Relaxed crystal structures

SbTeS4 (P2/m), relaxed in rev-vdW-DF2:
{"group": "P2/m", "cell": {"a": 6.282, "b": 3.751, "c": 6.574, "beta": 111.42}, "sites": [["Sb", "1a", 0, 0, 0], ["Te", "1f", 0, 0.5, 0.5], ["S", "2m", 0.2681, 0, 0.7628], ["S", "2n", 0.2682, 0.5, 0.26]]}

SbTeSe4 (P2/m), relaxed in rev-vdW-DF2:
{"group": "P2/m", "cell": {"a": 6.546, "b": 3.886, "c": 6.812, "beta": 111.39}, "sites": [["Sb", "1a", 0, 0, 0], ["Te", "1f", 0, 0.5, 0.5], ["Se", "2m", 0.28, 0, 0.7662], ["Se", "2n", 0.2797, 0.5, 0.2655]]}

BiTeS4 (P2/m), relaxed in rev-vdW-DF2:
{"group": "P2/m", "cell": {"a": 6.226, "b": 3.809, "c": 6.742, "beta": 112.5}, "sites": [["Bi", "1a", 0, 0, 0], ["Te", "1f", 0, 0.5, 0.5], ["S", "2m", 0.2747, 0, 0.7522], ["S", "2n", 0.2796, 0.5, 0.2814]]}

BiSe4S (P2/m), relaxed in rev-vdW-DF2:
{"group": "P2/m", "cell": {"a": 5.429, "b": 3.872, "c": 7.049, "beta": 86.09}, "sites": [["Bi", "1a", 0, 0, 0], ["S", "1f", 0, 0.5, 0.5], ["Se", "2m", 0.2669, 0, 0.6286], ["Se", "2n", 0.3607, 0.5, 0.1418]]}

BiTeSe4 (P2/m), relaxed in rev-vdW-DF2:
{"group": "P2/m", "cell": {"a": 5.471, "b": 4.044, "c": 7.4, "beta": 85.32}, "sites": [["Bi", "1a", 0, 0, 0], ["Te", "1f", 0, 0.5, 0.5], ["Se", "2m", 0.2896, 0, 0.6487], ["Se", "2n", 0.3462, 0.5, 0.1351]]}

SbTe5 (P2/m), relaxed in rev-vdW-DF2:
{"group": "P2/m", "cell": {"a": 6.979, "b": 4.137, "c": 7.216, "beta": 110.57}, "sites": [["Sb", "1a", 0, 0, 0], ["Te", "1f", 0, 0.5, 0.5], ["Te", "2m", 0.2902, 0, 0.7666], ["Te", "2n", 0.2889, 0.5, 0.2645]]}
